Relaxed surfaces of Sc11Ge10 (I4/mmm)

Miller indices refer to the conventional cell with roughly a = 10.3 Å, c = 15.3 Å. A slab's termination, or an adsorbate's site, needn't be the most stable one. Unless it was free, the lattice is the bulk crystal's, which may come from another functional.

A (211) slab (60 Ge and 66 Sc atoms), relaxed in r2SCAN:
126
Lattice="10.554 0 0 -4.4551 17.3997 0 0 0 27.8567" pbc="T T F"
Sc 0.315 14.102 7.655
Ge -0.965 4.282 7.789
Ge 3.542 10.623 7.8
Ge -0.935 16.374 7.931
Sc 2.217 8.141 7.96
Ge 5.394 2.635 8.165
Ge -1.553 11.831 8.173
Sc 6.119 0.012 8.287
Sc 1.844 4.685 8.319
Ge 5.961 14.169 8.309
Sc -3.888 16.76 8.267
Sc -1.545 9.148 8.439
Sc 1.033 11.124 8.589
Ge -0.167 6.648 8.715
Ge 0.313 2.354 8.812
Sc 7.314 6.08 8.802
Sc 3.498 13.058 9
Sc 2.979 1.397 9.093
Ge 4.173 6.68 9.08
Sc 6.36 11.651 9.253
Ge 8.758 0.042 9.485
Sc 7.873 2.645 9.513
Sc -2.161 14.153 9.589
Ge 2.672 15.498 9.965
Ge 0.606 8.884 10.097
Ge 6.869 8.909 10.085
Sc 4.635 4.226 10.164
Sc 3.859 9.585 10.243
Ge 0.728 13.436 10.151
Ge 5.364 1.542 10.542
Sc -0.536 4.595 10.689
Sc 0.063 16.091 10.689
Ge -2.59 16.752 10.712
Ge 1.918 3.392 10.826
Sc 5.382 15.105 10.86
Sc 2.196 6.461 10.982
Ge 7.321 4.98 11.09
Sc -1.246 11.023 11.064
Ge 1.901 11.43 11.226
Sc 0.019 1.063 11.523
Sc -1.672 7.675 11.548
Ge 4.602 12.32 11.517
Ge 7.109 12.89 11.806
Sc 5.613 6.781 11.907
Sc 7.248 0.177 11.982
Ge -0.797 13.726 12.237
Ge 8.769 2.789 12.298
Sc 2.41 14.179 12.448
Sc 3.374 1.352 12.495
Ge 3.756 8.438 12.621
Sc 6.408 10.077 12.563
Ge 3.548 4.299 12.744
Ge 0.255 6.291 12.836
Sc 1.088 9.065 12.754
Sc 6.093 3.229 12.874
Sc -2.657 15.715 13.157
Ge 0.598 11.877 13.422
Ge 0.462 16.319 13.402
Ge 4.831 16.291 13.442
Sc 3.377 10.997 13.604
Sc 0.808 3.755 13.692
Sc 8.315 5.181 13.697
Ge -1.421 9.649 13.686
Ge 7.519 7.751 14.171
Sc -2.216 12.218 14.16
Sc 5.291 13.645 14.165
Sc 2.722 6.403 14.252
Ge 1.268 1.108 14.415
Ge 5.501 5.523 14.434
Ge 5.637 1.081 14.455
Sc 8.755 1.685 14.7
Ge 5.844 11.108 15.02
Sc 0.006 14.171 14.983
Sc 5.011 8.335 15.103
Ge 2.551 13.101 15.113
Ge 2.342 8.962 15.236
Sc -0.309 7.323 15.293
Sc 3.689 3.221 15.409
Sc 2.725 16.048 15.362
Ge 6.896 3.674 15.62
Ge -2.67 14.61 15.558
Sc -1.149 17.223 15.875
Sc 0.486 10.618 15.95
Ge -1.01 4.51 16.051
Ge 1.497 5.08 16.34
Sc 7.77 9.725 16.309
Sc 6.08 16.337 16.334
Ge 4.198 5.969 16.63
Sc 7.345 6.377 16.793
Ge -1.222 12.42 16.767
Sc 3.903 10.938 16.874
Sc 0.717 2.295 16.996
Ge 4.181 14.007 17.031
Ge 8.689 0.648 17.145
Sc 6.036 1.309 17.168
Sc 6.635 12.804 17.167
Ge 0.735 15.858 17.315
Sc 2.24 7.815 17.613
Ge 5.371 3.964 17.706
Sc 1.464 13.174 17.693
Ge -0.77 8.491 17.772
Ge 5.493 8.515 17.759
Ge 3.427 1.901 17.891
Sc 8.26 3.247 18.268
Sc -1.774 14.755 18.343
Ge -2.659 17.358 18.371
Sc -0.261 5.749 18.603
Ge 1.926 10.72 18.777
Sc 3.12 16.003 18.764
Sc 2.601 4.342 18.856
Ge 5.786 15.045 19.044
Ge 6.266 10.752 19.142
Sc -1.215 11.319 19.054
Sc 5.066 6.275 19.268
Sc 7.644 8.252 19.418
Ge 0.138 3.231 19.548
Sc 4.255 12.714 19.538
Sc 9.987 0.64 19.59
Sc -0.02 17.387 19.57
Ge 7.652 5.568 19.684
Ge 0.705 14.764 19.692
Ge 7.034 1.026 19.926
Sc 3.882 9.259 19.896
Ge 2.557 6.777 20.057
Ge 7.064 13.117 20.068
Sc 5.784 3.297 20.202

A (102) slab (80 Ge and 88 Sc atoms), relaxed in r2SCAN:
168
Lattice="10.2764 0 0 0 25.6273 0 0 0 27.177" pbc="T T F"
Ge 8.581 0.898 7.442
Sc 0.103 2.846 7.629
Ge 5.159 7.234 7.598
Ge 8.119 4.434 7.737
Ge 2.245 4.531 7.784
Sc 5.126 4.462 8.156
Sc 5.156 9.809 8.196
Ge 3.895 12.354 8.313
Ge 6.4 12.357 8.311
Sc 2.589 7.222 8.401
Sc 7.729 7.181 8.394
Ge 0.011 12.283 8.456
Ge 3.087 16.481 8.466
Ge 7.203 16.483 8.467
Sc 10.269 17.099 8.484
Sc 1.809 14.163 8.629
Sc 8.485 14.165 8.628
Ge 1.209 23.091 8.706
Ge 9.039 23.081 8.742
Sc 6.955 24.926 8.756
Sc 3.222 24.989 8.812
Sc 10.273 20.539 8.907
Ge 5.103 1.639 9.089
Sc 7.104 21.147 9.238
Ge 0.01 8.188 9.33
Sc 3.12 21.134 9.26
Sc 10.275 0.02 9.394
Sc 5.145 14.74 9.376
Ge 2.233 18.572 9.492
Ge 8.036 18.589 9.491
Ge 5.074 23.177 9.461
Sc 0.034 5.398 9.616
Sc 1.73 10.667 9.609
Sc 8.571 10.666 9.604
Sc 7.736 2.216 9.788
Sc 2.568 2.297 9.843
Sc 5.135 18.128 9.774
Ge 7.26 5.023 10.035
Ge 3.042 5.085 10.093
Sc 5.169 6.754 10.407
Ge 0.014 2.812 10.487
Ge 3.67 9.112 10.481
Ge 6.638 9.112 10.479
Ge 0.006 15.528 10.511
Sc 5.15 11.394 10.849
Ge 3.037 13.111 10.866
Ge 7.259 13.111 10.863
Ge 5.124 20.767 11.119
Sc 2.572 16.059 11.309
Sc 7.714 16.065 11.305
Sc 0.002 18.432 11.301
Ge 2.055 25.306 11.325
Ge 8.196 25.293 11.322
Sc 5.117 0.181 11.366
Sc 0.012 12.965 11.381
Ge 1.273 21.032 11.402
Ge 8.971 21.052 11.369
Sc 5.134 3.527 11.574
Sc 1.837 7.681 11.703
Sc 8.469 7.688 11.705
Sc 3.386 22.924 11.709
Sc 6.85 22.931 11.697
Ge 0.011 10.189 12.023
Ge 5.142 16.772 12.226
Sc 1.794 4.111 12.308
Sc 8.489 4.105 12.277
Sc 10.269 23.486 12.276
Sc 3.331 19.337 12.472
Sc 6.932 19.341 12.462
Sc 10.263 1.257 12.683
Ge 2.96 1.663 12.683
Ge 7.304 1.658 12.674
Ge 0.008 6.161 12.798
Sc 5.147 8.676 12.826
Sc 5.147 14.004 12.79
Ge 3.86 6.08 12.892
Ge 6.422 6.067 12.874
Sc 2.569 10.865 12.931
Sc 7.732 10.864 12.926
Ge 2.129 13.789 13.296
Ge 8.169 13.791 13.282
Sc 0.007 15.552 13.326
Ge 5.126 24.236 13.539
Ge 5.151 11.439 13.638
Ge 1.528 17.833 13.598
Ge 8.748 17.841 13.579
Sc 10.269 20.123 13.851
Ge 2.107 21.883 13.895
Ge 8.148 21.886 13.881
Sc 7.708 24.81 14.246
Ge 3.854 3.98 14.303
Ge 6.417 3.967 14.285
Sc 2.544 24.81 14.251
Sc 5.129 1.371 14.351
Ge 10.268 3.886 14.379
Sc 5.13 21.67 14.387
Ge 2.973 8.389 14.503
Ge 7.317 8.384 14.494
Sc 0.013 8.79 14.494
Sc 3.344 16.333 14.715
Sc 6.945 16.337 14.705
Sc 1.788 5.942 14.9
Sc 8.482 5.936 14.869
Sc 0.008 12.188 14.901
Ge 5.135 18.902 14.951
Ge 10.265 25.485 15.154
Sc 1.807 2.359 15.472
Sc 8.44 2.366 15.474
Sc 3.427 12.743 15.48
Sc 6.89 12.75 15.468
Sc 5.142 6.52 15.603
Sc 5.159 9.866 15.811
Ge 1.305 14.622 15.808
Ge 9.004 14.643 15.775
Sc 10.264 22.71 15.796
Ge 2.08 10.381 15.855
Ge 8.222 10.368 15.852
Sc 10.274 17.242 15.876
Sc 2.562 19.609 15.872
Sc 7.705 19.615 15.868
Ge 5.153 14.908 16.058
Ge 3.017 22.563 16.315
Ge 7.24 22.563 16.311
Sc 5.126 24.281 16.328
Ge 3.638 0.935 16.698
Ge 6.606 0.935 16.696
Ge 10.263 7.235 16.69
Ge 10.271 20.146 16.666
Sc 5.108 3.293 16.77
Ge 3.016 5.024 17.142
Ge 7.235 4.961 17.084
Sc 7.709 7.75 17.334
Sc 2.54 7.831 17.389
Sc 5.141 17.546 17.403
Sc 10.242 4.649 17.561
Sc 1.705 25.008 17.573
Sc 8.546 25.007 17.568
Ge 5.202 12.497 17.716
Ge 2.241 17.085 17.686
Ge 8.044 17.102 17.685
Ge 10.266 1.859 17.847
Sc 0.001 10.027 17.783
Sc 5.132 20.934 17.801
Sc 3.172 14.528 17.939
Sc 7.156 14.54 17.917
Ge 5.173 8.408 18.088
Sc 0.003 15.135 18.27
Sc 3.322 10.748 18.421
Sc 7.054 10.685 18.365
Ge 1.238 12.593 18.435
Ge 9.068 12.583 18.471
Sc 1.791 21.509 18.549
Sc 8.467 21.511 18.548
Sc 0.008 18.575 18.693
Ge 3.073 19.191 18.71
Ge 7.189 19.193 18.711
Ge 10.266 23.391 18.721
Sc 7.688 2.825 18.776
Sc 2.547 2.866 18.783
Ge 3.876 23.318 18.866
Ge 6.381 23.321 18.864
Sc 5.12 0.238 18.981
Sc 5.15 5.585 19.022
Ge 8.032 5.516 19.393
Ge 2.158 5.612 19.44
Sc 10.173 7.201 19.548
Ge 5.117 2.813 19.579
Ge 1.695 9.149 19.735

A (332) slab (100 Ge and 110 Sc atoms), relaxed in r2SCAN:
210
Lattice="14.533 0 0 0 24.0847 0 0 0 26.9015" pbc="T T F"
Ge 0 5.033 7.598
Ge 4.378 21.623 8.095
Ge 10.155 21.623 8.095
Ge 0 16.107 8.226
Sc 1.757 3.177 8.337
Sc 12.776 3.177 8.337
Ge 0 8.728 8.337
Sc 2.44 14.57 8.275
Sc 12.093 14.57 8.275
Sc 7.267 21.747 8.258
Sc 1.993 6.676 8.405
Sc 12.54 6.676 8.405
Ge 4.575 7.836 8.4
Ge 9.959 7.836 8.4
Ge 4.698 16.424 8.633
Ge 9.835 16.424 8.633
Sc 5.207 5.138 8.744
Sc 9.326 5.138 8.744
Ge 3.641 12.164 8.686
Ge 10.892 12.164 8.686
Ge 0 22.647 8.743
Ge 5.493 23.899 8.82
Ge 9.04 23.899 8.82
Sc 2.595 23.882 8.875
Sc 11.938 23.882 8.875
Sc 7.267 7.855 9.044
Ge 0 13.614 9.027
Sc 2.509 9.691 9.056
Sc 12.024 9.691 9.056
Sc 7.267 16.08 9.21
Ge 4.292 2.463 9.327
Ge 10.241 2.463 9.327
Ge 0 10.962 9.345
Sc 2.331 17.52 9.306
Sc 12.202 17.52 9.306
Sc 5.531 19.071 9.288
Sc 9.002 19.071 9.288
Ge 0 1.241 9.361
Sc 7.267 2.09 9.526
Ge 7.267 12.665 9.891
Sc 1.685 20.883 9.945
Sc 12.848 20.883 9.945
Ge 2.99 4.685 10.245
Ge 11.543 4.685 10.245
Sc 5.295 10.704 10.303
Sc 9.238 10.704 10.303
Sc 4.899 13.886 10.32
Sc 9.634 13.886 10.32
Ge 0 18.394 10.324
Sc 0 4.91 10.472
Ge 7.267 5.481 10.549
Ge 7.267 23.457 10.631
Sc 1.91 12.464 10.829
Sc 12.623 12.464 10.829
Sc 4.82 21.836 10.761
Sc 9.713 21.836 10.761
Ge 1.827 7.353 11.036
Ge 12.706 7.353 11.036
Ge 2.638 15.388 10.951
Ge 11.895 15.388 10.951
Ge 7.267 20.614 11.044
Sc 4.617 7.36 11.105
Sc 9.916 7.36 11.105
Sc 0 15.41 11.176
Ge 3.591 19.322 11.159
Ge 10.942 19.322 11.159
Ge 2.588 23.285 11.414
Ge 11.945 23.285 11.414
Sc 4.861 0.766 11.539
Sc 9.672 0.766 11.539
Sc 1.762 2.135 11.472
Sc 12.771 2.135 11.472
Ge 7.267 18.102 11.482
Ge 7.267 9.033 11.633
Ge 7.267 14.908 11.605
Sc 4.904 16.755 11.625
Sc 9.629 16.755 11.625
Sc 0 23.273 11.568
Sc 0 9.709 11.763
Ge 3.029 9.905 11.842
Ge 11.504 9.905 11.842
Sc 5.471 3.962 12.047
Sc 9.062 3.962 12.047
Ge 0 20.178 12.228
Ge 7.267 1.685 12.513
Ge 4.278 12.089 12.595
Ge 10.255 12.089 12.595
Ge 0 6.858 12.652
Sc 7.267 12.187 12.703
Sc 1.849 17.89 12.665
Sc 12.684 17.89 12.665
Sc 2.408 5.087 12.865
Sc 12.125 5.087 12.865
Ge 0 12.898 12.902
Ge 0 3.777 13.156
Sc 5.414 19.651 13.179
Sc 9.119 19.651 13.179
Sc 2.41 21.117 13.156
Sc 12.123 21.117 13.156
Sc 7.267 22.639 13.324
Ge 4.691 22.742 13.364
Ge 9.842 22.742 13.364
Ge 3.616 2.553 13.451
Ge 10.917 2.553 13.451
Ge 4.691 6.447 13.537
Ge 9.842 6.447 13.537
Sc 2.684 14.595 13.451
Ge 5.49 14.595 13.451
Ge 9.043 14.595 13.451
Sc 11.849 14.595 13.451
Sc 7.267 6.551 13.577
Ge 0 1.329 13.745
Sc 2.41 8.073 13.745
Sc 12.123 8.073 13.745
Sc 5.414 9.539 13.723
Sc 9.119 9.539 13.723
Sc 2.408 0.018 14.036
Sc 12.125 0.018 14.036
Ge 0 16.292 13.999
Sc 1.849 11.3 14.237
Sc 12.684 11.3 14.237
Sc 7.267 17.003 14.198
Ge 4.278 17.101 14.306
Ge 10.255 17.101 14.306
Ge 0 22.332 14.25
Ge 7.267 3.42 14.388
Ge 0 9.012 14.674
Sc 5.471 1.143 14.855
Sc 9.062 1.143 14.855
Ge 3.029 19.284 15.059
Ge 11.504 19.284 15.059
Sc 0 19.481 15.139
Sc 0 5.917 15.333
Sc 4.904 12.435 15.276
Sc 9.629 12.435 15.276
Ge 7.267 14.282 15.297
Ge 7.267 20.157 15.269
Sc 1.762 2.97 15.429
Sc 12.771 2.97 15.429
Sc 4.861 4.339 15.362
Sc 9.672 4.339 15.362
Ge 7.267 11.088 15.42
Ge 2.588 5.904 15.487
Ge 11.945 5.904 15.487
Ge 3.591 9.868 15.743
Ge 10.942 9.868 15.743
Sc 0 13.78 15.726
Sc 4.617 21.83 15.797
Sc 9.916 21.83 15.797
Ge 7.267 8.576 15.857
Ge 1.827 21.837 15.865
Ge 12.706 21.837 15.865
Ge 2.638 13.802 15.95
Ge 11.895 13.802 15.95
Sc 4.82 7.353 16.14
Sc 9.713 7.353 16.14
Sc 1.91 16.726 16.073
Sc 12.623 16.726 16.073
Ge 7.267 5.732 16.271
Sc 0 0.195 16.429
Ge 7.267 23.709 16.352
Ge 0 10.796 16.577
Sc 4.899 15.304 16.581
Sc 9.634 15.304 16.581
Sc 5.295 18.486 16.598
Sc 9.238 18.486 16.598
Ge 2.99 0.42 16.656
Ge 11.543 0.42 16.656
Sc 1.685 8.307 16.956
Sc 12.848 8.307 16.956
Ge 7.267 16.525 17.011
Sc 7.267 3.015 17.375
Ge 0 3.864 17.541
Ge 4.292 2.642 17.574
Ge 10.241 2.642 17.574
Sc 5.531 10.119 17.614
Sc 9.002 10.119 17.614
Sc 2.331 11.67 17.595
Sc 12.202 11.67 17.595
Ge 0 18.228 17.557
Sc 7.267 13.11 17.691
Sc 2.509 19.499 17.845
Sc 12.024 19.499 17.845
Ge 0 15.576 17.874
Sc 7.267 21.335 17.858
Sc 2.595 5.308 18.026
Sc 11.938 5.308 18.026
Ge 5.493 5.291 18.081
Ge 9.04 5.291 18.081
Ge 0 6.543 18.159
Ge 3.641 17.025 18.215
Ge 10.892 17.025 18.215
Sc 5.207 24.052 18.158
Sc 9.326 24.052 18.158
Ge 4.698 12.766 18.269
Ge 9.835 12.766 18.269
Ge 4.575 21.354 18.502
Ge 9.959 21.354 18.502
Sc 1.993 22.514 18.497
Sc 12.54 22.514 18.497
Sc 1.757 1.928 18.565
Sc 12.776 1.928 18.565
Sc 7.267 7.443 18.644
Sc 2.44 14.62 18.626
Sc 12.093 14.62 18.626
Ge 0 20.462 18.565
Ge 0 13.083 18.676
Ge 4.378 7.567 18.807
Ge 10.155 7.567 18.807
Ge 0 0.072 19.304

A (110) slab (80 Ge and 88 Sc atoms), relaxed in r2SCAN:
168
Lattice="10.554 0 0 1.0959 21.0796 0 0 0 29.433" pbc="T T F"
Ge 5.816 10.546 7.419
Ge 11.179 15.869 7.494
Ge 5.924 5.63 8.14
Ge 5.714 15.467 8.087
Ge 7.8 7.288 8.325
Ge 3.906 13.773 8.34
Ge 8.643 1.9 8.388
Ge 3.217 3.028 8.379
Sc 5.052 8.217 8.42
Ge 2.253 8.44 8.362
Ge 9.336 12.501 8.359
Sc 6.604 12.894 8.445
Sc 3.118 16.459 8.429
Ge 8.36 18.103 8.419
Ge 3.051 19.26 8.392
Sc 8.698 15.335 8.464
Sc 3.095 5.735 8.645
Sc 5.889 2.824 8.656
Sc 8.376 4.612 8.673
Sc 5.703 18.265 8.667
Sc 10.551 0.005 8.98
Sc 11.097 10.524 9.001
Sc 7.644 10.007 9.277
Sc 4.019 11.106 9.29
Sc 1.186 13.977 9.277
Sc 3.323 0.511 9.443
Sc 0.736 3.305 9.431
Sc 10.422 7.159 9.387
Sc 10.911 17.728 9.361
Sc 8.307 20.562 9.459
Ge 5.625 1.245 11.001
Ge 6.776 3.921 11.034
Ge 1.566 5.551 11.019
Ge 4.347 6.633 10.982
Ge 5.44 9.294 11.044
Ge 7.388 14.532 10.975
Ge 4.79 17.088 11.017
Ge 5.987 19.834 11.017
Sc 8.749 1.903 11.136
Sc 3.684 3.501 11.149
Ge 9.63 4.948 11.064
Sc 7.38 7.01 11.077
Sc 2.383 8.632 11.077
Ge 9.769 9.264 11.12
Ge 1.885 11.81 11.107
Ge 6.226 11.803 11.054
Sc 9.272 12.46 11.063
Sc 4.268 14.08 11.067
Ge 10.063 15.511 11.067
Ge 2.078 16.143 11.065
Sc 7.967 17.569 11.13
Sc 2.893 19.16 11.115
Ge 1.246 1.201 11.216
Ge 10.391 19.885 11.217
Ge 5.537 5.281 12.713
Ge 6.111 15.806 12.721
Sc 10.261 7.231 12.945
Sc 7.735 9.88 12.915
Sc 3.912 11.221 12.92
Sc 1.388 13.858 12.926
Sc 3.321 0.667 12.978
Sc 0.842 3.305 12.971
Sc 10.804 17.763 12.963
Sc 8.325 20.392 12.991
Sc 6.067 2.44 13.424
Sc 8.305 4.604 13.397
Sc 2.787 5.943 13.414
Sc 5.023 8.081 13.429
Sc 6.632 13.029 13.427
Sc 3.327 16.475 13.449
Sc 5.577 18.616 13.422
Sc 8.877 15.135 13.477
Ge 8.773 1.876 13.74
Ge 2.315 8.664 13.692
Ge 9.339 12.411 13.677
Ge 2.876 19.207 13.725
Sc 0.556 10.546 13.753
Sc 11.641 21.07 13.798
Ge 3.568 3.387 14.076
Ge 7.531 7.152 14.052
Ge 4.122 13.932 14.083
Ge 8.077 17.686 14.106
Ge 0.278 5.278 14.72
Ge 5.825 10.549 14.705
Ge 0.822 15.8 14.728
Ge 6.369 21.072 14.713
Ge 9.124 8.663 15.327
Ge 2.525 12.418 15.35
Ge 1.983 1.883 15.357
Ge 9.67 19.197 15.381
Sc 5.56 5.28 15.635
Ge 7.332 3.394 15.693
Ge 3.771 7.142 15.708
Sc 6.091 15.803 15.68
Ge 4.332 17.686 15.741
Ge 7.862 13.939 15.756
Sc 7.8 0.666 16.036
Sc 10.038 2.83 16.009
Sc 1.07 7.734 16.011
Sc 3.32 9.875 15.984
Sc 8.324 11.215 15.956
Sc 10.569 13.321 16.006
Sc 1.624 18.268 16.004
Sc 3.86 20.407 16.019
Sc 8.876 5.957 16.442
Sc 4.709 1.965 16.462
Sc 2.23 4.603 16.455
Sc 6.397 8.587 16.47
Sc 5.259 12.491 16.507
Sc 2.735 15.129 16.513
Sc 9.466 16.47 16.518
Sc 6.94 19.119 16.488
Ge 11.09 10.543 16.712
Ge 1.11 21.069 16.72
Ge 4.305 4.069 18.217
Ge 6.81 6.464 18.216
Sc 1.867 1.769 18.284
Sc 7.356 3.367 18.297
Sc 3.754 7.19 18.318
Sc 9.234 8.78 18.303
Ge 4.762 14.539 18.326
Ge 7.432 17.085 18.313
Ge 6.475 0.322 18.369
Ge 9.329 1.349 18.399
Ge 10.48 4.025 18.432
Ge 0.66 6.515 18.416
Ge 1.857 9.261 18.416
Ge 4.569 10.207 18.368
Ge 7.138 10.838 18.366
Sc 2.379 12.27 18.366
Sc 7.929 13.89 18.37
Ge 10.975 14.546 18.379
Ge 1.207 17.056 18.389
Sc 4.264 17.717 18.356
Sc 9.821 19.339 18.356
Ge 5.081 20.798 18.414
Ge 9.813 11.818 18.458
Ge 2.3 19.716 18.451
Sc 4.815 1.964 20.002
Sc 2.228 4.759 19.99
Sc 8.894 5.787 19.974
Sc 6.779 19.19 20.046
Sc 6.29 8.622 20.072
Sc 2.628 15.244 20.143
Sc 5.461 12.373 20.156
Sc 9.557 16.343 20.156
Sc 6.104 15.825 20.432
Sc 5.554 5.265 20.453
Sc 7.729 0.658 20.76
Sc 10.216 2.446 20.777
Sc 0.944 8.084 20.766
Sc 3.552 20.615 20.788
Ge 7.462 3.37 21.045
Ge 3.596 7.09 21.041
Ge 8.841 8.247 21.014
Sc 3.528 9.89 21.004
Sc 8.503 11.014 20.969
Sc 10.596 13.456 20.988
Sc 1.595 18.133 21.013
Ge 2.334 2.242 21.054
Ge 2.741 12.577 21.093
Ge 7.865 13.848 21.074
Ge 4.394 17.91 21.071
Ge 9.401 19.061 21.108
Ge 0.933 10.883 21.346
Ge 11.277 20.72 21.293
Ge 6.022 10.48 21.939
Ge 0.831 15.804 22.014

A (112) slab (40 Ge and 44 Sc atoms), relaxed in r2SCAN:
84
Lattice="10.554 0 0 0 14.533 0 0 0 25.4398" pbc="T T F"
Ge 5.703 1.709 7.502
Ge 0.569 3.699 7.54
Sc 5.736 4.459 7.824
Sc 2.691 2.114 7.997
Sc 2.656 12.672 8.012
Ge 0.831 0.041 8.092
Sc 8.93 5.171 8.309
Sc 8.578 9.125 8.328
Ge 0.008 7.342 8.409
Ge 6.792 7.075 8.821
Ge 4.506 14.491 8.756
Ge 3.64 10.118 9.077
Ge 7.634 11.713 9.141
Sc 7.319 0.002 9.189
Ge 7.475 2.884 9.26
Ge 3.747 4.681 9.373
Sc 10.223 2.023 9.528
Sc 3.821 7.349 9.597
Sc 10.253 12.684 9.564
Sc 1.068 5.156 9.75
Sc 1.01 9.355 9.84
Sc 5.093 12.13 10.126
Sc 4.953 2.416 10.316
Ge 2.3 11.828 10.571
Ge 2.256 2.675 10.74
Sc 2.317 0.012 10.81
Sc 6.394 9.038 10.783
Ge 9.108 10.381 10.762
Sc 6.368 5.389 10.929
Ge 9.144 4.261 10.972
Sc 9.221 7.242 11.03
Ge 1.812 7.284 11.463
Ge 5.401 14.527 11.451
Ge 9.854 0.05 11.632
Sc 3.378 9.7 11.947
Sc 7.686 1.795 12.045
Sc 7.773 12.765 12.023
Sc 3.226 4.878 12.126
Ge 4.589 7.271 12.407
Ge 5.873 10.946 12.623
Sc 0.508 2.652 12.749
Ge 0.46 5.432 12.682
Sc 0.588 11.881 12.691
Ge 5.777 3.587 12.816
Ge 0.635 9.101 12.758
Ge 7.061 7.262 13.033
Sc 8.424 9.655 13.314
Sc 3.877 1.768 13.417
Sc 3.964 12.738 13.395
Sc 8.272 4.833 13.493
Ge 1.796 14.483 13.807
Ge 6.249 0.006 13.989
Ge 9.838 7.25 13.977
Sc 2.429 7.291 14.41
Sc 5.282 9.144 14.511
Ge 2.506 10.272 14.468
Sc 9.333 14.521 14.629
Ge 2.542 4.152 14.677
Sc 5.256 5.495 14.656
Ge 9.394 11.858 14.7
Ge 9.35 2.705 14.869
Sc 6.697 12.117 15.124
Sc 6.557 2.403 15.314
Sc 0.086 5.178 15.6
Sc 0.028 9.377 15.69
Sc 7.829 7.184 15.843
Sc 1.396 1.849 15.875
Sc 1.427 12.51 15.912
Ge 7.903 9.852 16.067
Ge 4.175 11.649 16.179
Ge 4.016 2.82 16.299
Sc 4.331 14.531 16.251
Ge 8.01 4.415 16.363
Ge 4.858 7.458 16.619
Ge 7.144 0.042 16.684
Ge 1.088 7.191 17.03
Sc 3.072 5.408 17.112
Sc 2.72 9.362 17.131
Ge 0.265 14.492 17.348
Sc 8.994 1.861 17.427
Sc 8.959 12.419 17.443
Sc 5.914 10.074 17.616
Ge 0.527 10.834 17.9
Ge 5.947 12.824 17.938
